Relaxed surfaces of NbCu2Hg2 (I4/mmm)

Miller indices refer to the conventional cell with roughly a = 3.0 Å, c = 17.8 Å. A slab's termination, or an adsorbate's site, needn't be the most stable one. Unless it was free, the lattice is the bulk crystal's, which may come from another functional.

A (001) slab (2 Cu, 2 Hg and 1 Nb atoms), relaxed in r2SCAN:
5
Lattice="2.9164 0 0 0 2.9164 0 0 0 22.1565" pbc="T T F"
Hg 0 0 7.374
Cu 1.458 1.458 9.246
Nb 0 0 11.078
Cu 1.458 1.458 12.91
Hg 0 0 14.782

A (001) slab with H added as an adsorbate (10 Cu, 1 H, 10 Hg and 5 Nb atoms), relaxed in r2SCAN with the first 15 atoms held:
26
Lattice="2.9164 5.8328 0 -5.8328 2.9164 0 0 0 22.1565" pbc="T T F"
Hg 0 0 6.124
Hg -2.916 2.916 6.124
Hg 0 2.916 6.124
Hg -2.916 5.833 6.124
Hg 0 5.833 6.124
Cu -1.458 1.458 7.996
Cu -4.375 4.375 7.996
Cu -1.458 4.375 7.996
Cu 1.458 4.375 7.996
Cu -1.458 7.291 7.996
Nb 0 0 9.828
Nb -2.916 2.916 9.828
Nb 0 2.916 9.828
Nb -2.916 5.833 9.828
Nb 0 5.833 9.828
Cu -1.458 4.375 11.634
Cu -1.357 1.375 11.691
Cu -4.456 4.275 11.69
Cu 1.542 4.475 11.691
Cu -1.557 7.372 11.689
Hg -2.884 2.894 13.444
Hg 0.023 2.952 13.444
Hg -2.94 5.799 13.447
Hg -0.036 5.856 13.446
Hg 2.91 5.835 13.859
H -5.822 2.914 15.545

A (001) slab with H added as an adsorbate (10 Cu, 1 H, 10 Hg and 5 Nb atoms), relaxed in r2SCAN with the first 15 atoms held:
26
Lattice="2.9164 5.8328 0 -5.8328 2.9164 0 0 0 22.1565" pbc="T T F"
Hg 0 0 6.124
Hg -2.916 2.916 6.124
Hg 0 2.916 6.124
Hg -2.916 5.833 6.124
Hg 0 5.833 6.124
Cu -1.458 1.458 7.996
Cu -4.375 4.375 7.996
Cu -1.458 4.375 7.996
Cu 1.458 4.375 7.996
Cu -1.458 7.291 7.996
Nb 0 0 9.828
Nb -2.916 2.916 9.828
Nb 0 2.916 9.828
Nb -2.916 5.833 9.828
Nb 0 5.833 9.828
Cu -1.484 1.423 11.61
Cu 1.479 4.418 11.607
Cu -4.386 4.323 11.668
Cu -1.44 4.424 11.663
Cu -1.451 7.299 11.695
Hg 0.007 2.91 13.387
Hg -2.89 2.929 13.496
Hg -2.934 5.829 13.47
Hg -5.79 2.906 13.625
Hg -0.044 5.839 13.606
H 1.446 5.833 14.802
